Relaxed surfaces of Mn2Ge3O8 (C2/m)

Miller indices refer to the conventional cell with roughly a = 10.6 Å, b = 5.9 Å, c = 5.0 Å, beta = 108.9°. A slab's termination, or an adsorbate's site, needn't be the most stable one. Unless it was free, the lattice is the bulk crystal's, which may come from another functional.

A (110) slab (18 Ge, 12 Mn and 48 O atoms), relaxed in r2SCAN+U with the first 32 atoms held:
78
Lattice="5.9897 0 0 2.8356 9.3405 0 0 0 29.1577" pbc="T T F"
O 4.965 1.247 12.045
O 6.383 5.917 12.045
O 2.857 2.649 12.126
O 4.275 7.319 12.126
Ge 3.21 0.844 12.628
Ge 4.627 5.514 12.628
O 4.98 3.71 13.131
O 6.398 8.38 13.131
O 1.454 0.441 13.212
O 2.872 5.111 13.212
Ge 3.188 3.401 13.939
Ge 4.605 8.071 13.939
Mn 6.012 1.8 14.029
Mn 7.43 6.47 14.029
O 3.721 1.624 14.275
O 5.139 6.295 14.275
O 1.461 3.223 14.591
O 2.879 7.893 14.591
O 3.595 3.979 15.652
O 5.013 8.65 15.652
O 5.907 0.908 15.968
O 7.325 5.578 15.968
Mn 3.617 0.732 16.214
Mn 5.034 5.402 16.214
Ge 1.869 3.801 16.304
Ge 3.287 8.471 16.304
O 2.185 2.091 17.031
O 3.602 6.761 17.031
O 6.066 3.493 17.113
O 7.484 8.163 17.113
Ge 6.419 1.688 17.615
Ge 7.837 6.358 17.615
O 5.452 1.65 7.202
O 6.87 6.32 7.202
Ge 5.633 0.084 7.925
Ge 7.051 4.754 7.925
O 1.571 3.079 8.07
O 2.989 7.749 8.07
O 5.352 4.302 8.228
O 6.77 8.972 8.228
Ge 5.841 2.59 8.802
Ge 7.259 7.26 8.802
Mn 2.698 1.08 9.106
Mn 4.116 5.75 9.106
O 0.582 0.837 9.296
O 2 5.507 9.296
O 4.191 2.337 9.634
O 5.608 7.007 9.634
O 6.329 3.18 10.574
O 7.747 7.851 10.574
O 2.673 0.067 10.99
O 4.091 4.737 10.99
Mn 1.814 4.523 11.249
Mn 3.232 9.193 11.249
Ge 4.661 2.961 11.304
Ge 6.079 7.631 11.304
O 2.188 4.572 18.121
O 3.605 9.242 18.121
O 4.636 1.287 18.191
O 6.054 5.958 18.191
Ge 6.401 4.251 18.891
Ge 7.819 8.921 18.891
Mn 3.165 2.484 19.153
Mn 4.583 7.154 19.153
O 0.974 2.495 19.279
O 2.392 7.165 19.279
O 4.668 3.925 19.491
O 6.086 8.595 19.491
O 5.298 0.279 20.598
O 6.716 4.949 20.598
O 2.603 1.277 21.246
Ge 5.016 4.529 21.2
O 4.021 5.948 21.246
Ge 6.434 9.199 21.2
Mn 0.591 1.813 21.293
Mn 2.009 6.483 21.293
O 5.293 3.143 22.158
O 6.711 7.813 22.158

A (62-1) slab (24 Ge, 16 Mn and 64 O atoms), relaxed in r2SCAN+U with the first 39 atoms held:
104
Lattice="9.8587 0 0 3.6054 9.4598 0 0 0 27.1428" pbc="T T F"
O 9.811 1.645 11.627
Mn 1.698 2.859 11.836
O 8.473 4.021 11.776
O 6.774 6.619 11.785
O 5.201 8.803 11.777
Ge 4.92 6.85 12.037
Ge 8.09 2.239 12.114
Ge 13.237 9.274 12.076
Mn 11.311 6.23 12.316
O 7.809 0.286 12.374
O 6.236 2.47 12.367
O 4.536 5.068 12.376
O 3.198 7.444 12.525
O 7.529 8.693 13.123
Mn 5.669 0.448 13.331
O 2.586 1.61 13.271
O 10.745 4.208 13.28
O 9.172 6.392 13.273
Ge 8.891 4.438 13.533
Ge 7.349 6.863 13.571
Ge 5.808 9.288 13.61
Mn 5.424 3.819 13.811
O 0.348 0.059 13.863
O 8.507 2.657 13.871
O 5.527 7.335 13.87
O 7.17 5.033 14.02
O 11.5 6.282 14.618
O 4.857 1.797 14.776
O 3.285 3.981 14.768
Mn 3.387 7.496 14.827
O 10.162 8.658 14.767
Ge 3.003 2.027 15.028
Ge 11.321 4.452 15.067
Ge 9.779 6.877 15.106
Mn 9.395 1.407 15.307
O 2.62 0.246 15.367
O 9.498 4.923 15.366
O 7.925 7.107 15.358
O 1.282 2.622 15.516
O 7.593 9.111 7.024
O 2.619 1.85 7.308
O 9.111 6.792 7.255
Mn 5.646 0.577 7.624
Ge 7.56 7.458 7.707
O 5.798 7.612 7.732
Ge 2.242 0.136 7.759
O 0.477 0.065 7.93
O 11.684 6.387 8.528
O 10.403 8.837 8.713
O 5.055 2.035 8.772
O 3.382 4.24 8.808
Mn 3.593 7.618 8.77
Ge 3.208 2.353 8.946
Ge 9.967 6.985 8.971
Ge 11.464 4.73 9.314
Mn 9.741 1.417 9.395
O 9.707 5.199 9.446
O 8.035 7.304 9.443
O 2.812 0.544 9.457
O 1.377 2.898 9.485
O 7.523 1.762 10.227
O 5.905 4.096 10.177
O 4.493 6.456 10.267
O 12.655 8.998 10.294
Mn 7.635 5.271 10.383
Ge 5.682 2.282 10.531
Ge 10.796 9.228 10.517
Ge 4.18 4.659 10.578
O 3.842 2.753 10.839
O 10.415 7.471 10.79
Mn 7.307 8.714 10.869
O 5.495 0.425 10.971
O 2.287 4.891 10.982
O 5.62 3.858 16.143
O 4.225 6.2 16.169
O 12.417 8.829 16.173
O 7.266 1.506 16.307
Mn 7.39 5.106 16.33
Ge 5.434 2.01 16.648
Ge 3.907 4.429 16.599
Ge 10.524 9.073 16.567
O 2.053 4.712 16.846
Mn 7.096 8.444 16.835
O 3.58 2.516 16.911
O 10.205 7.266 16.897
O 5.213 0.195 17.004
O 9.73 1.397 17.639
O 8.277 3.746 17.735
O 5.009 8.567 17.66
Mn 1.311 2.896 17.75
O 6.509 6.444 17.784
Ge 4.753 6.735 17.819
Ge 13.112 9.043 17.829
Ge 7.854 1.923 18.203
O 7.731 0.026 18.343
Mn 11.302 6.127 18.28
O 6.071 2.395 18.37
O 4.319 4.963 18.354
O 3.125 7.345 18.568
Mn 6.151 4.416 19.108
O 10.576 4.402 19.196
Ge 8.888 4.045 19.485
O 8.535 2.331 19.831
O 7.703 5.041 20.195

A (001) slab (12 Ge, 8 Mn and 32 O atoms), relaxed in r2SCAN+U with the first 26 atoms held:
52
Lattice="5.771 0 0 -2.8855 5.2489 0 0 0 31.5447" pbc="T T F"
O 0 2.833 11.745
O 2.886 2.827 11.9
Ge -1.517 4.045 12.184
Ge 1.517 4.045 12.184
O 0 0.014 12.468
O 2.886 0.007 12.623
Mn 0 1.656 13.778
O -1.291 3.56 13.992
O 1.291 3.56 13.992
Ge 0 4.854 14.486
O 1.595 0.898 14.981
O 4.176 0.898 14.981
Mn 2.886 2.803 15.195
O 0 4.451 16.35
O 2.886 4.445 16.504
Ge 1.368 0.414 16.789
Ge 4.403 0.414 16.789
O 0 1.631 17.073
O 2.886 1.625 17.228
Mn 0 3.273 18.382
O -1.291 5.178 18.596
O 1.291 5.178 18.596
Ge 2.886 1.223 19.091
O 1.595 2.516 19.586
O 4.176 2.516 19.586
Mn 2.886 4.421 19.8
O 0 1.681 6.844
O 2.886 1.487 6.99
Ge 1.486 2.487 7.584
Ge 4.285 2.487 7.584
O 2.886 3.773 7.77
O 0 3.771 8.094
Mn 0 0.062 9.153
O 1.301 1.935 9.353
O 4.47 1.935 9.353
Ge 0 3.269 9.871
O -1.304 4.537 10.389
O 1.304 4.537 10.389
Mn 2.886 1.182 10.597
O 2.886 0.852 20.982
O 0 0.823 21.205
Ge 1.373 2.07 21.399
Ge 4.398 2.07 21.399
O 0 3.291 21.627
O 2.886 3.313 21.73
Mn 0 4.873 23.049
O 1.623 1.711 23.243
O 4.149 1.711 23.243
Ge 2.886 3.132 23.584
Mn 0 0.678 24.036
O -1.62 4.259 24.137
O 1.62 4.259 24.137

A (110) slab (18 Ge, 12 Mn and 48 O atoms), relaxed in r2SCAN+U:
78
Lattice="5.9897 0 0 2.8356 9.3405 0 0 0 28.1771" pbc="T T F"
O 3.196 2.42 6.932
O 4.614 7.09 6.932
O 6.717 3.786 7.365
O 8.135 8.456 7.365
Mn 4.603 3.621 7.648
Mn 6.021 8.291 7.648
Ge 1.726 2.311 7.766
Ge 3.144 6.981 7.766
O 1.539 0.55 8.128
O 2.957 5.22 8.128
O 5.329 1.841 8.715
O 6.746 6.511 8.714
Ge 5.845 0.108 8.957
Ge 7.263 4.778 8.957
O 1.764 2.96 9.52
O 3.181 7.631 9.52
O 5.546 4.287 9.651
O 6.964 8.957 9.651
Ge 5.873 2.565 10.354
Ge 7.291 7.235 10.354
Mn 2.77 0.989 10.534
Mn 4.188 5.659 10.534
O 0.557 0.799 10.629
O 1.975 5.469 10.629
O 4.189 2.379 11.122
O 5.606 7.05 11.122
O 6.365 3.147 12.057
O 7.783 7.818 12.057
O 2.676 0.071 12.447
O 4.094 4.741 12.447
Mn 1.82 4.575 12.619
Mn 3.238 9.245 12.619
Ge 4.665 2.962 12.793
Ge 6.083 7.632 12.793
O 4.971 1.245 13.497
O 6.389 5.915 13.497
O 2.839 2.652 13.612
O 4.257 7.322 13.612
Ge 3.21 0.844 14.089
Ge 4.627 5.514 14.089
O 4.997 3.706 14.565
O 6.415 8.377 14.565
O 1.448 0.443 14.68
O 2.866 5.114 14.68
Ge 3.172 3.396 15.385
Ge 4.59 8.067 15.385
Mn 6.017 1.783 15.558
Mn 7.435 6.454 15.558
O 3.743 1.617 15.73
O 5.161 6.287 15.73
O 1.472 3.211 16.12
O 2.89 7.881 16.12
O 3.648 3.979 17.056
O 5.066 8.649 17.055
O 5.862 0.889 17.548
O 7.28 5.56 17.548
Mn 3.649 0.699 17.643
Mn 5.067 5.369 17.643
Ge 1.963 3.794 17.823
Ge 3.381 8.464 17.823
O 2.291 2.072 18.526
O 3.708 6.742 18.526
O 6.073 3.398 18.657
O 7.491 8.068 18.657
Ge 0.574 1.58 19.22
Ge 1.992 6.25 19.22
O 2.508 4.518 19.463
O 3.926 9.188 19.463
O 4.88 1.138 20.049
O 6.298 5.808 20.049
Ge 6.111 4.048 20.411
Ge 7.529 8.718 20.411
Mn 3.234 2.737 20.529
Mn 4.652 7.407 20.529
O 1.12 2.573 20.812
O 2.538 7.243 20.812
O 4.641 3.938 21.245
O 6.058 8.609 21.245
